Relaxed structures from a DFT study of an extra F atom in amorphous TiSi

They can include metastable forms, forms that only their symmetry keeps from distorting, and reference structures, such as a clean host or a free molecule. Many lattices were held, and may come from another functional. Learned potentials proposed many of the starting structures, and made any amorphous part.

A cell of the glass with one added F atom (1 F, 54 Si and 54 Ti atoms), relaxed in r2SCAN:
109
Lattice="11.8635 -0.1033 0.1679 -0.1041 11.6021 0.0226 0.1663 0.0246 11.7166" pbc="T T T"
Si 1.333 7.86 0.163
Ti 3.22 9.715 0.335
Si 2.715 4.691 0.644
Si 10.421 9.768 0.597
Ti 9.266 2.809 0.827
Si 10.928 4.828 0.848
Ti 0.782 3.047 0.891
Ti 6.367 2.14 1.005
Si 8.467 5.253 1.102
Ti 2.076 0.365 1.207
Si 5.107 4.698 1.184
Si 4.681 0.168 1.263
Si 6.668 10.461 1.408
Ti 7.934 7.933 1.628
Ti 3.778 2.542 1.958
Ti 8.958 11.37 2.029
Si 2.799 7.885 2.057
Ti 0.689 9.525 2.056
Si 10.994 1.496 2.187
Ti 0.733 6.342 2.161
Ti 5.274 8.53 2.599
Si 6.302 6.085 2.683
Si 9.903 6.215 2.708
Si 1.878 4.054 2.893
Ti 10.025 8.643 2.853
Si 3.283 10.117 2.895
F 0.789 11.404 2.911
Si 7.947 1.96 2.998
Ti 3.723 5.81 3.092
Ti 11.209 3.938 3.347
Ti 6.273 0.141 3.634
Ti 1.207 1.757 3.648
Ti 8.224 4.397 3.613
Si 7.622 9.61 3.636
Si 5.744 2.87 3.676
Si 3.63 0.855 4.039
Si 0.148 8.207 4.126
Si 10.162 10.663 4.229
Ti 9.951 1.497 4.462
Ti 7.854 7.201 4.451
Ti 2.588 8.071 4.604
Si 1.298 5.628 4.662
Ti 1.356 10.536 4.804
Ti 3.124 3.546 4.981
Si 5.221 7.67 4.994
Ti 5.868 4.992 5.205
Ti 10.597 6.125 5.165
Ti 4.331 10.176 5.202
Si 9.781 8.622 5.392
Si 9.843 3.692 5.497
Si 8.221 0.05 5.669
Si 3.577 5.972 5.691
Ti 7.529 2.502 5.809
Si 0.216 0.944 5.888
Ti 0.339 3.454 5.97
Si 8.226 5.288 6.115
Si 5.838 0.426 6.205
Si 5.002 2.665 6.225
Ti 7.01 9.462 6.264
Ti 2.848 0.738 6.516
Ti 0.219 8.323 6.729
Ti 10.24 10.643 6.811
Si 6.657 6.987 6.909
Si 2.567 9.572 6.898
Si 9.815 1.56 7.061
Ti 1.642 5.736 7.317
Ti 9.235 7.382 7.432
Si 2.46 3.092 7.463
Ti 4.203 7.793 7.472
Si 10.252 5.03 7.608
Si 0.74 10.724 7.609
Ti 4.543 4.702 7.712
Si 4.99 10.543 7.957
Si 6.597 3.112 8.235
Ti 7.426 0.345 8.316
Ti 0.157 1.41 8.451
Si 0.258 3.998 8.536
Si 8.677 9.659 8.481
Ti 4.566 1.608 8.553
Ti 7.592 5.378 8.717
Ti 6.577 8.594 9.037
Si 11.389 7.008 9.108
Si 9.767 0.107 9.22
Ti 9.255 2.683 9.242
Ti 1.726 8.4 9.345
Si 3.098 6.028 9.357
Si 5.371 6.445 9.444
Ti 2.671 11.257 9.42
Ti 11.014 9.578 9.606
Si 4.153 9.023 9.784
Ti 2.49 3.49 9.92
Si 8.887 7.585 9.975
Si 6.462 1.869 10.196
Ti 9.834 5.181 10.273
Ti 5.155 4.081 10.477
Ti 5.572 11.11 10.555
Si 1.373 1.36 10.718
Si 11.411 3.054 10.722
Ti 0.954 5.635 10.663
Si 7.673 3.963 10.979
Si 4.06 1.611 11.116
Ti 8.324 9.836 11.066
Si 8.283 0.787 11.203
Si 0.98 10.278 11.23
Ti 6.923 6.485 11.409
Ti 10.879 0.599 11.456
Ti 3.937 6.916 11.653
Si 5.907 8.794 11.681
Ti 10.69 7.322 11.854

A cell of the glass after its guest was taken out (54 Si and 54 Ti atoms), relaxed in r2SCAN:
108
Lattice="11.8635 -0.1033 0.1679 -0.1041 11.6021 0.0226 0.1663 0.0246 11.7166" pbc="T T T"
Si 1.258 7.912 0.195
Ti 3.192 9.72 0.318
Si 10.382 9.71 0.541
Si 2.7 4.697 0.674
Ti 9.338 2.723 0.895
Ti 0.789 3.028 0.908
Si 10.934 4.791 0.856
Ti 6.371 2.117 1.016
Si 8.512 5.22 1.076
Ti 2.036 0.391 1.223
Si 5.106 4.707 1.207
Si 4.656 0.148 1.302
Si 6.653 10.478 1.39
Ti 7.898 7.908 1.626
Ti 3.793 2.549 1.985
Ti 8.967 11.333 2.021
Si 2.731 7.935 2.07
Ti 0.577 9.768 2.092
Si 11.199 1.194 2.196
Ti 0.715 6.328 2.165
Ti 5.207 8.601 2.62
Si 6.234 6.134 2.722
Si 9.901 6.206 2.707
Ti 9.98 8.646 2.828
Si 1.871 4.017 2.918
Si 3.099 10.171 2.911
Si 7.964 1.936 2.996
Ti 3.676 5.834 3.097
Ti 11.202 3.903 3.334
Ti 6.287 0.154 3.636
Ti 8.214 4.393 3.584
Si 7.615 9.625 3.624
Ti 1.217 1.681 3.663
Si 5.766 2.865 3.682
Si 3.644 0.868 4.063
Si 0.108 8.267 4.093
Si 10.733 10.737 4.052
Ti 9.96 1.496 4.438
Ti 7.853 7.213 4.441
Ti 2.537 8.076 4.617
Si 1.295 5.603 4.663
Ti 1.381 10.576 4.832
Ti 3.124 3.541 5.003
Si 5.192 7.653 4.974
Ti 5.856 4.987 5.217
Ti 10.605 6.151 5.154
Ti 4.339 10.177 5.161
Si 9.749 8.7 5.336
Si 9.842 3.7 5.46
Si 8.253 0.036 5.658
Si 3.562 5.972 5.701
Ti 7.542 2.504 5.794
Si 0.22 0.961 5.901
Ti 0.318 3.461 5.999
Si 8.226 5.285 6.099
Si 5.862 0.423 6.202
Si 5.01 2.659 6.247
Ti 7.005 9.469 6.252
Ti 2.875 0.748 6.547
Ti 0.203 8.337 6.708
Ti 10.271 10.651 6.779
Si 6.662 6.994 6.889
Si 2.582 9.577 6.896
Si 9.8 1.543 7.048
Ti 1.619 5.751 7.318
Ti 9.24 7.39 7.394
Si 2.439 3.093 7.487
Ti 4.216 7.795 7.475
Si 10.262 5.029 7.597
Si 0.757 10.726 7.624
Ti 4.526 4.705 7.735
Si 4.988 10.554 7.956
Si 6.597 3.113 8.232
Ti 7.43 0.341 8.321
Si 8.686 9.667 8.447
Ti 0.165 1.415 8.456
Ti 4.565 1.616 8.579
Si 0.26 4.007 8.563
Ti 7.591 5.382 8.717
Ti 6.578 8.604 9.019
Si 11.39 7.005 9.096
Si 9.776 0.103 9.2
Ti 9.275 2.672 9.238
Si 3.08 6.06 9.356
Ti 1.719 8.416 9.36
Ti 2.681 11.264 9.427
Si 5.362 6.457 9.47
Ti 11.007 9.57 9.593
Si 4.152 9.009 9.791
Ti 2.498 3.522 9.945
Si 8.869 7.563 9.942
Si 6.475 1.863 10.202
Ti 9.841 5.158 10.267
Ti 5.177 4.076 10.495
Ti 5.564 11.108 10.573
Si 1.385 1.378 10.713
Si 11.418 3.021 10.737
Ti 0.947 5.653 10.678
Si 7.7 3.927 10.989
Ti 8.3 9.816 11.045
Si 4.062 1.612 11.147
Si 8.3 0.775 11.203
Si 0.963 10.313 11.216
Ti 10.901 0.535 11.434
Ti 6.93 6.456 11.415
Ti 3.878 6.922 11.675
Si 5.889 8.773 11.682
Ti 10.628 7.274 11.856

A cell of the glass after its guest was taken out (54 Si and 54 Ti atoms), relaxed in r2SCAN:
108
Lattice="11.8635 -0.1033 0.1679 -0.1041 11.6021 0.0226 0.1663 0.0246 11.7166" pbc="T T T"
Si 1.34 7.787 0.097
Ti 10.5 7.319 0.196
Ti 3.155 9.715 0.31
Si 2.743 4.707 0.628
Si 10.331 9.746 0.682
Ti 9.263 2.832 0.814
Ti 0.835 3.082 0.852
Si 10.942 4.842 0.851
Ti 6.339 2.066 1.074
Si 8.527 5.338 1.134
Si 5.132 4.691 1.183
Si 4.491 0.164 1.302
Si 6.565 10.562 1.397
Ti 1.803 0.277 1.499
Ti 7.975 8.085 1.654
Ti 3.723 2.565 1.907
Ti 8.861 11.484 1.924
Si 2.824 7.832 2.01
Ti 0.708 9.339 2.002
Si 11.022 1.572 2.143
Ti 0.764 6.306 2.14
Si 6.35 6.162 2.639
Ti 5.232 8.56 2.573
Si 9.916 6.389 2.751
Si 1.854 4.067 2.884
Si 3.082 10.061 2.888
Si 7.987 2.013 3.012
Ti 3.752 5.791 3.091
Ti 10.034 8.925 3.109
Si 11.277 11.166 3.185
Ti 11.166 3.956 3.346
Si 5.728 3.015 3.594
Ti 8.224 4.454 3.632
Si 7.495 9.713 3.637
Ti 6.263 0.26 3.684
Ti 1.081 1.809 3.701
Si 3.425 0.772 3.916
Si 0.174 8.091 4.157
Ti 9.944 1.38 4.487
Ti 7.895 7.275 4.486
Ti 2.616 8.049 4.582
Si 1.298 5.636 4.668
Ti 1.289 10.537 4.705
Ti 3.139 3.521 4.902
Si 5.244 7.706 4.992
Ti 5.895 5.058 5.119
Ti 4.361 10.202 5.102
Ti 10.585 6.026 5.229
Si 9.808 3.617 5.485
Si 9.932 8.526 5.529
Si 3.608 5.951 5.684
Si 8.193 0.131 5.806
Si 0.182 0.896 5.919
Ti 0.347 3.422 5.965
Si 4.964 2.628 6.113
Si 8.209 5.275 6.138
Ti 7.504 2.639 6.178
Si 5.829 0.433 6.275
Ti 7.012 9.484 6.316
Ti 2.832 0.734 6.466
Ti 0.321 8.253 6.727
Si 2.588 9.621 6.823
Ti 10.203 10.629 6.797
Si 6.642 6.98 6.927
Si 9.767 1.545 7.11
Ti 1.671 5.677 7.3
Si 2.562 3.105 7.409
Ti 9.209 7.32 7.485
Ti 4.169 7.774 7.486
Si 0.713 10.688 7.577
Ti 4.724 4.652 7.66
Si 10.212 4.958 7.65
Si 4.969 10.516 7.972
Ti 7.386 0.291 8.419
Ti 0.128 1.354 8.489
Ti 4.616 1.608 8.51
Si 6.698 3.098 8.502
Si 0.275 3.939 8.519
Si 8.676 9.633 8.486
Ti 7.616 5.381 8.765
Si 11.409 6.928 9.078
Ti 6.56 8.591 9.055
Si 9.756 0.077 9.226
Ti 9.31 2.674 9.296
Si 3.151 5.921 9.323
Ti 1.729 8.357 9.309
Ti 2.632 11.215 9.331
Si 5.399 6.422 9.433
Ti 10.997 9.524 9.583
Si 4.125 9.015 9.778
Ti 2.489 3.405 9.889
Si 8.886 7.589 10.009
Si 6.351 1.808 10.326
Ti 9.842 5.173 10.313
Ti 5.131 4.072 10.499
Ti 0.979 5.585 10.635
Ti 5.483 11.08 10.558
Si 11.443 3.035 10.727
Si 1.39 1.281 10.775
Si 7.655 3.963 11.021
Si 3.981 1.558 11.085
Ti 8.288 9.853 11.064
Si 8.287 0.816 11.174
Si 0.92 10.244 11.222
Ti 10.872 0.566 11.445
Ti 6.93 6.517 11.453
Ti 3.964 6.912 11.601
Si 5.9 8.811 11.688

A cell of the glass after its guest was taken out (54 Si and 54 Ti atoms), relaxed in r2SCAN:
108
Lattice="11.8635 -0.1033 0.1679 -0.1041 11.6021 0.0226 0.1663 0.0246 11.7166" pbc="T T T"
Si 1.329 7.742 0.11
Ti 10.538 7.372 0.218
Ti 3.102 9.668 0.289
Si 2.792 4.684 0.677
Ti 9.227 2.871 0.905
Ti 0.871 3.113 0.854
Si 10.947 4.868 0.881
Si 10.221 9.762 0.877
Ti 6.36 2.021 1.067
Si 4.451 0.136 1.231
Si 5.219 4.668 1.229
Si 8.58 5.441 1.232
Si 6.531 10.592 1.309
Ti 1.81 0.244 1.387
Ti 8.023 8.177 1.72
Ti 8.898 -0.034 1.924
Ti 3.796 2.532 2.008
Si 2.772 7.797 2.02
Ti 0.609 9.189 2.048
Si 11.027 1.667 2.11
Ti 0.825 6.217 2.155
Ti 5.152 8.49 2.44
Si 6.394 6.191 2.674
Si 1.921 4.017 2.93
Si 10.02 6.648 2.872
Si 3.018 10.007 2.865
Si 11.386 11.203 2.898
Ti 3.788 5.764 3.111
Si 7.971 1.951 3.174
Ti 11.216 3.994 3.366
Ti 5.948 0.307 3.524
Ti 9.745 9.468 3.543
Si 5.814 3.058 3.636
Ti 1.116 1.795 3.678
Ti 8.259 4.438 3.695
Si 7.076 9.607 3.669
Si 3.347 0.679 3.886
Si 0.042 8.071 4.158
Ti 10.295 1.293 4.476
Ti 7.921 7.261 4.546
Ti 2.551 8.004 4.573
Ti 1.184 10.546 4.633
Si 8.242 11.411 4.636
Si 1.344 5.566 4.694
Si 5.249 7.634 4.913
Ti 3.249 3.459 4.975
Ti 4.38 10.109 5.06
Ti 5.939 5.035 5.227
Ti 10.627 5.924 5.356
Si 9.836 3.548 5.488
Si 3.613 5.932 5.683
Si 9.961 8.43 5.671
Ti 7.695 2.02 5.82
Si 0.308 0.896 5.973
Ti 0.381 3.412 5.99
Si 5.782 0.363 6.207
Si 5.2 2.65 6.209
Si 8.233 5.241 6.209
Ti 7.143 9.618 6.329
Ti 2.911 0.697 6.471
Ti 0.339 8.236 6.75
Ti 10.109 10.725 6.671
Si 2.562 9.637 6.77
Si 6.678 7.039 6.931
Si 10.008 1.648 7.089
Ti 1.682 5.675 7.313
Ti 4.196 7.8 7.436
Si 2.494 3.059 7.47
Ti 9.206 7.257 7.577
Si 0.672 10.679 7.565
Ti 4.587 4.691 7.736
Si 10.156 4.876 7.729
Si 4.91 10.558 7.963
Si 6.651 3.092 8.156
Ti 7.368 0.343 8.412
Si 8.669 9.702 8.434
Ti 0.198 1.367 8.519
Si 0.308 3.945 8.546
Ti 4.522 1.63 8.575
Ti 7.559 5.387 8.829
Ti 6.565 8.631 9.028
Si 11.381 6.921 9.091
Si 9.761 0.112 9.231
Ti 9.188 2.689 9.28
Si 3.115 6.037 9.339
Ti 1.692 8.362 9.331
Ti 2.593 11.215 9.39
Si 5.381 6.476 9.465
Ti 10.971 9.545 9.558
Si 4.112 9.013 9.764
Ti 2.516 3.514 9.933
Si 8.89 7.624 10.05
Si 6.417 1.922 10.214
Ti 9.814 5.19 10.365
Ti 5.149 4.127 10.517
Ti 5.493 11.139 10.537
Ti 0.951 5.591 10.644
Si 11.399 3.048 10.742
Si 1.415 1.357 10.782
Si 3.991 1.619 11.135
Si 7.652 4.005 11.146
Ti 8.304 9.883 11.056
Si 8.271 0.848 11.17
Si 0.824 10.146 11.264
Ti 10.899 0.561 11.471
Ti 6.935 6.552 11.51
Ti 3.956 6.888 11.636
Si 5.875 8.829 11.621

A cell of the glass with one added F atom (1 F, 54 Si and 54 Ti atoms), relaxed in r2SCAN:
109
Lattice="11.635 0.0696 -0.0182 0.0694 11.7844 0.1987 -0.0184 0.195 11.8567" pbc="T T T"
Si 9.606 2.088 0.259
Ti 9.116 4.563 0.712
Ti 2.379 8.955 0.658
Ti 2.166 6.063 0.874
Si 7.578 6.531 0.855
Si 11.6 7.985 0.903
Si 4.556 1.128 0.955
Ti 7.16 2.017 1.018
Ti 7.141 9.139 1.109
Ti 2.152 1.929 1.205
Ti 4.911 7.358 1.164
Si 9.725 9.706 1.248
Si 4.696 10.017 1.248
Si 11.317 5.659 1.262
Si 1.276 11.376 1.319
Si 7.982 11.411 1.608
Si 11.358 2.604 1.795
Ti 10.383 0.233 1.89
Ti 4.264 3.999 2.047
F 6.2 3.593 2.062
Ti 9.545 7.363 2.415
Ti 0.316 9.628 2.717
Si 8.676 3.193 3.04
Ti 3.072 10.872 3.029
Ti 5.91 11.573 3.046
Ti 7.283 5.317 3.053
Si 2.565 8.134 3.118
Si 3.833 1.474 3.165
Si 2.638 5.398 3.23
Si 8.233 0.834 3.505
Si 4.756 6.436 3.479
Si 7.265 7.811 3.49
Ti 1.054 0.929 3.593
Ti 0.413 6.733 3.588
Ti 0.822 3.855 3.664
Ti 8.678 10 3.679
Ti 6.202 2.445 3.936
Si 10.021 5.103 3.87
Ti 4.95 8.916 3.86
Si 10.653 8.68 4.5
Ti 10.438 2.301 4.556
Si 11.019 11.085 4.594
Ti 3.267 3.243 4.81
Si 5.504 4.657 4.762
Ti 1.703 9.522 5.299
Ti 2.608 6.508 5.373
Ti 9.043 6.987 5.44
Ti 8.076 4.31 5.507
Si 2.488 0.331 5.589
Si 7.265 9.066 5.596
Si 4.449 10.683 5.564
Ti 5.911 6.951 5.714
Ti 6.905 11.566 5.671
Si 9.279 0.371 5.765
Si 4.766 1.348 5.751
Si 1.027 2.465 5.861
Si 7.37 2.096 6.223
Ti 11.315 4.919 6.242
Si 0.163 7.414 6.182
Si 3.989 8.488 6.613
Ti 0.111 0.163 6.716
Ti 9.597 9.747 6.672
Ti 4.984 3.758 6.995
Si 2.264 4.332 7.04
Si 9.71 2.755 7.127
Si 6.955 5.678 7.449
Si 3.981 6.075 7.382
Si 0.38 9.459 7.749
Ti 5.983 9.991 7.733
Ti 2.977 1.785 7.786
Si 9.295 5.175 7.797
Si 7.822 8.015 7.83
Ti 2.871 10.517 7.868
Si 5.82 1.398 7.977
Ti 2.005 7.531 8.124
Ti 8.222 0.193 8.158
Ti 0.467 2.817 8.443
Ti 7.416 3.395 8.36
Ti 10.374 7.497 8.394
Ti 5.417 7.486 8.812
Si 0.43 5.331 8.885
Si 1.211 0.202 9.127
Si 10.56 0.755 9.065
Si 9.585 9.858 9.276
Si 5.576 4.904 9.378
Si 4.594 11.728 9.367
Ti 2.991 4.994 9.534
Ti 9.664 3.236 9.771
Ti 7.936 6.044 9.805
Si 2.096 9.463 10.02
Si 7.387 1.708 10.17
Si 7.32 9.977 10.153
Si 2.22 2.389 10.265
Ti 4.86 2.538 10.428
Si 10.291 5.858 10.506
Ti 0.731 7.268 10.566
Ti 4.731 9.526 10.631
Si 3.316 7.401 10.699
Si 7.192 3.968 10.97
Si 6.604 7.834 10.96
Ti 0.1 1.313 11.241
Ti 9.316 8.186 11.22
Ti 9.077 11.704 11.168
Ti 0.366 4.088 11.338
Ti 11.583 10.411 11.313
Ti 3.008 11.736 11.34
Si 4.655 5.457 11.618
Ti 6.148 11.758 11.615
Si 2.875 4.042 11.828

A cell of the glass after its guest was taken out (54 Si and 54 Ti atoms), relaxed in r2SCAN:
108
Lattice="11.635 0.0696 -0.0182 0.0694 11.7844 0.1987 -0.0184 0.195 11.8567" pbc="T T T"
Si 9.627 2.111 0.275
Ti 9.092 4.577 0.745
Ti 2.384 8.956 0.668
Si 7.574 6.555 0.81
Ti 2.189 6.064 0.895
Si 11.611 8.005 0.898
Si 4.696 1.37 1.045
Ti 7.174 2.107 1.064
Ti 4.951 7.366 1.103
Ti 7.155 9.169 1.093
Ti 2.189 1.928 1.222
Si 11.319 5.682 1.22
Si 9.727 9.728 1.251
Si 4.702 9.993 1.266
Si 1.289 11.379 1.337
Si 7.994 11.447 1.621
Si 11.399 2.594 1.784
Ti 10.396 0.241 1.905
Ti 4.503 3.946 1.997
Ti 9.548 7.373 2.398
Ti 0.317 9.624 2.727
Si 8.496 3.213 3.045
Ti 7.248 5.339 3.011
Ti 3.056 10.814 3.049
Ti 5.914 11.537 3.046
Si 2.562 8.125 3.123
Si 3.796 1.417 3.208
Si 2.709 5.251 3.209
Si 4.741 6.446 3.405
Si 8.229 0.826 3.513
Si 7.259 7.829 3.466
Ti 1.051 0.919 3.608
Ti 0.425 6.704 3.566
Ti 0.769 3.861 3.683
Ti 8.678 9.989 3.687
Si 9.965 5.069 3.816
Ti 6.141 2.374 3.928
Ti 4.936 8.901 3.883
Ti 10.378 2.299 4.512
Si 10.656 8.659 4.5
Si 5.467 4.6 4.618
Si 11.013 11.071 4.606
Ti 3.235 3.18 4.822
Ti 2.617 6.47 5.332
Ti 1.704 9.51 5.308
Ti 9.023 6.968 5.412
Ti 8.037 4.306 5.502
Si 2.474 0.325 5.607
Si 7.25 9.034 5.597
Si 4.436 10.661 5.587
Ti 5.906 6.888 5.653
Ti 6.902 11.533 5.675
Si 9.27 0.366 5.774
Si 4.752 1.317 5.786
Si 0.975 2.449 5.867
Si 7.343 2.086 6.221
Ti 11.296 4.9 6.226
Si 0.167 7.389 6.177
Si 3.993 8.458 6.603
Ti 0.092 0.151 6.734
Ti 9.581 9.735 6.679
Ti 5.001 3.748 6.925
Si 2.256 4.318 7.027
Si 9.702 2.744 7.116
Si 6.938 5.677 7.439
Si 3.99 6.046 7.357
Ti 2.976 1.79 7.793
Si 9.277 5.168 7.777
Si 7.801 7.993 7.83
Si 0.376 9.44 7.757
Ti 5.985 9.994 7.753
Ti 2.883 10.508 7.878
Si 5.811 1.419 8.008
Ti 2.025 7.522 8.123
Ti 8.224 0.222 8.167
Ti 7.416 3.396 8.357
Ti 10.358 7.494 8.392
Ti 0.472 2.817 8.462
Ti 5.372 7.476 8.823
Si 0.425 5.335 8.88
Si 1.233 0.207 9.146
Si 10.574 0.749 9.092
Si 5.568 4.893 9.339
Si 9.588 9.885 9.274
Si 4.59 11.746 9.392
Ti 2.982 4.99 9.529
Ti 9.666 3.241 9.774
Ti 7.929 6.05 9.795
Si 2.107 9.477 10.031
Si 7.379 1.746 10.207
Si 7.325 10.069 10.171
Si 2.241 2.402 10.284
Ti 4.868 2.582 10.485
Si 10.286 5.856 10.506
Ti 0.73 7.277 10.563
Ti 4.741 9.543 10.637
Si 3.311 7.404 10.695
Si 6.663 7.9 10.9
Si 7.163 4.015 10.999
Ti 9.341 8.215 11.218
Ti 9.079 11.739 11.193
Ti 0.119 1.327 11.258
Ti 0.381 4.095 11.338
Ti 11.593 10.439 11.31
Ti 3.048 11.767 11.407
Si 4.701 5.455 11.577
Ti 6.118 11.802 11.669
Si 2.915 4.05 11.855

A cell of the glass with one added F atom (1 F, 54 Si and 54 Ti atoms), relaxed in r2SCAN:
109
Lattice="11.7049 -0.2435 0.2942 -0.2384 11.8014 0.0396 0.2898 0.0409 11.7197" pbc="T T T"
Ti 4.766 1.034 0.227
Si -0.024 2.75 0.289
Si 8.596 2.549 0.613
Ti 4.136 4.229 0.727
Si 2.338 6.526 0.653
Ti 10.192 4.562 0.811
Si 5.392 6.514 0.81
Si 3.11 10.702 0.936
Ti 10.033 0.506 1.152
Si 0.137 6.495 1.159
Ti 9.792 7.77 1.28
Ti 1.395 0.419 1.442
Ti 7.278 4.911 1.392
Si 5.561 10.46 1.387
Ti 3.969 8.383 1.523
Ti 1.155 8.868 1.802
Si 5.918 2.59 2.047
Si 10.749 10.125 2.046
Ti 7.428 0.512 2.144
Si 7.061 7.586 2.145
Si 3.346 2.106 2.162
Ti 1.147 3.439 2.386
Ti 8.202 9.844 2.492
F 3.764 4.994 2.711
Ti 9.129 2.845 3.125
Ti 4.865 0.403 3.197
Ti 1.88 6.078 3.239
Si 10.977 4.811 3.437
Ti 8.856 6.227 3.448
Ti 5.2 6.288 3.408
Si 2.868 10.24 3.41
Si 11.433 1.247 3.559
Si 11.333 7.228 3.611
Ti 5.525 9.267 3.695
Si 0.515 10.921 3.655
Si 9.485 -0.083 3.807
Ti 4.485 3.431 4.007
Si 6.982 4.486 3.975
Si 3.341 7.944 3.995
Si 6.798 1.829 4.322
Ti 2.312 1.189 4.354
Si 7.741 8.277 4.434
Ti 10.177 9.229 4.512
Si 6.691 11.205 4.755
Si 2.144 3.933 5.026
Ti 1.181 8.757 4.997
Si 9.162 4.364 5.244
Ti 11.457 3.119 5.322
Si 4.747 1.433 5.718
Si 5.119 5.144 5.657
Ti 4.148 10.537 5.729
Ti 9.077 1.7 5.755
Si 4.94 7.633 5.774
Ti 11.293 -0.02 5.93
Ti 7.456 6.226 5.937
Ti 2.763 6.251 5.964
Ti 10.866 6.365 5.963
Ti 6.731 3.319 6.313
Si 8.771 10.635 6.389
Si 9.056 8.155 6.539
Si 1.539 1.984 6.573
Ti 6.664 9.136 6.62
Si 1.549 10.77 6.551
Ti 6.944 0.452 7.188
Ti 3.658 3.565 7.234
Si 1.086 7.627 7.362
Si 10.998 2.07 7.528
Ti 0.869 4.533 7.522
Ti 9.861 4.359 7.641
Ti 3.515 0.494 7.772
Ti 5.264 6.099 7.905
Ti 3.518 8.514 8.035
Ti 10.772 9.411 8.106
Si 5.189 10.398 8.138
Si 9.587 0.19 8.182
Si 8.39 2.39 8.222
Si 7.441 4.861 8.168
Ti 0.525 0.232 8.416
Si 2.718 6.02 8.556
Si 10.796 6.619 8.595
Ti 8.336 7.136 8.686
Si 1.51 9.836 8.898
Si 1.634 2.383 8.967
Ti 6.039 2.937 9.036
Si 6.01 8.195 9.144
Ti 7.797 10.079 9.171
Si 5.597 0.438 9.507
Si 3.844 2.196 9.719
Si 4.288 4.633 9.762
Si 11.101 4.838 10.03
Ti 10.706 2.274 10.062
Ti 8.641 4.007 10.267
Ti 0.9 7.281 10.256
Ti 8.014 1.026 10.375
Ti 6.534 5.604 10.42
Si 9.744 8.545 10.44
Si 9.97 11.289 10.385
Ti 2.634 11.719 10.423
Ti 4.155 7.076 10.509
Ti 1.793 4.529 10.616
Ti 5.001 10.008 10.742
Si 0.561 0.742 10.855
Si 2.634 9.07 11.019
Ti 0.131 10.029 11.055
Si 8.931 6.31 11.248
Ti 7.213 8.31 11.444
Si 6.623 3.128 11.462
Si 2.655 2.408 11.786
Si 7.877 10.724 11.784

A cell of the glass after its guest was taken out (54 Si and 54 Ti atoms), relaxed in r2SCAN:
108
Lattice="11.7049 -0.2435 0.2942 -0.2384 11.8014 0.0396 0.2898 0.0409 11.7197" pbc="T T T"
Ti 4.854 0.904 0.228
Ti 4.285 3.869 0.337
Si 8.882 2.673 0.554
Si 1.198 6.989 0.658
Si 11.509 2.578 0.787
Ti 10.455 4.921 0.819
Si 5.249 6.342 0.863
Si 3.012 10.653 0.933
Ti 10.023 0.468 1.109
Ti 9.934 7.782 1.267
Ti 7.281 4.888 1.37
Si 3.008 5.625 1.419
Si 5.433 10.343 1.401
Ti 1.384 0.4 1.498
Ti 3.628 8.207 1.51
Si 5.883 2.568 2.034
Ti 7.439 0.543 2.066
Si 3.429 2.064 2.089
Ti 1.084 9.155 2.089
Si 10.666 10.151 2.11
Si 7.079 7.501 2.156
Ti 1.407 3.61 2.316
Ti 8.157 9.804 2.494
Ti 9.351 2.788 3.044
Ti 4.905 0.386 3.198
Si 11.035 4.827 3.444
Ti 8.864 6.15 3.374
Ti 5.079 6.289 3.367
Si 11.514 1.315 3.52
Ti 1.685 6.154 3.458
Si 11.243 7.235 3.512
Si 2.884 10.323 3.46
Ti 5.537 9.153 3.665
Si 9.488 -0.063 3.773
Si 0.495 11.036 3.758
Ti 4.452 3.46 3.935
Si 6.952 4.478 3.963
Si 3.281 8.013 4.061
Ti 2.328 1.302 4.325
Si 6.864 1.834 4.297
Si 7.796 8.226 4.424
Ti 10.177 9.253 4.58
Si 6.731 11.151 4.689
Si 2.177 3.989 4.974
Ti 1.139 8.828 5.035
Si 9.149 4.32 5.173
Ti 11.483 3.135 5.312
Si 5.11 5.136 5.617
Si 4.757 1.464 5.665
Ti 4.156 10.54 5.719
Ti 9.095 1.719 5.754
Si 4.957 7.608 5.751
Ti 7.459 6.205 5.926
Ti 10.813 6.344 5.857
Ti 11.292 0.017 5.985
Ti 2.788 6.264 5.975
Ti 6.679 3.298 6.327
Si 8.753 10.638 6.401
Si 1.54 2.023 6.572
Si 9.034 8.141 6.592
Ti 6.652 9.132 6.613
Si 1.604 10.838 6.608
Ti 6.915 0.433 7.16
Ti 3.65 3.594 7.183
Si 1.021 7.599 7.279
Si 11.004 2.101 7.539
Ti 0.83 4.596 7.471
Ti 9.803 4.347 7.572
Ti 3.589 0.646 7.773
Ti 5.227 6.1 7.878
Ti 3.438 8.507 8.065
Ti 10.733 9.395 8.132
Si 5.126 10.379 8.143
Si 9.59 0.196 8.179
Si 8.379 2.382 8.21
Si 7.405 4.865 8.174
Si 10.709 6.584 8.442
Ti 0.543 0.255 8.453
Si 2.662 6.037 8.555
Ti 8.256 7.153 8.747
Si 1.404 9.786 8.947
Si 1.657 2.43 8.961
Ti 6.053 2.932 9.12
Si 5.886 8.132 9.217
Ti 7.683 10.114 9.186
Si 5.673 0.382 9.518
Si 4.26 4.647 9.66
Si 3.856 2.232 9.836
Ti 0.728 7.374 9.947
Si 11.107 4.898 9.982
Ti 10.78 2.348 10.077
Ti 8.686 4.08 10.23
Ti 8.098 1.028 10.368
Ti 6.505 5.59 10.442
Si 9.96 11.282 10.386
Ti 2.618 11.671 10.363
Si 9.604 8.646 10.503
Ti 1.753 4.512 10.651
Ti 3.889 6.935 10.678
Ti 4.837 9.933 10.743
Si 0.574 0.817 10.894
Si 2.449 9.014 11.072
Si 8.931 6.368 11.272
Ti 11.742 9.842 11.417
Si 6.839 2.969 11.501
Ti 7.066 8.311 11.521
Si 2.55 2.289 11.775
Si 7.701 10.753 11.769
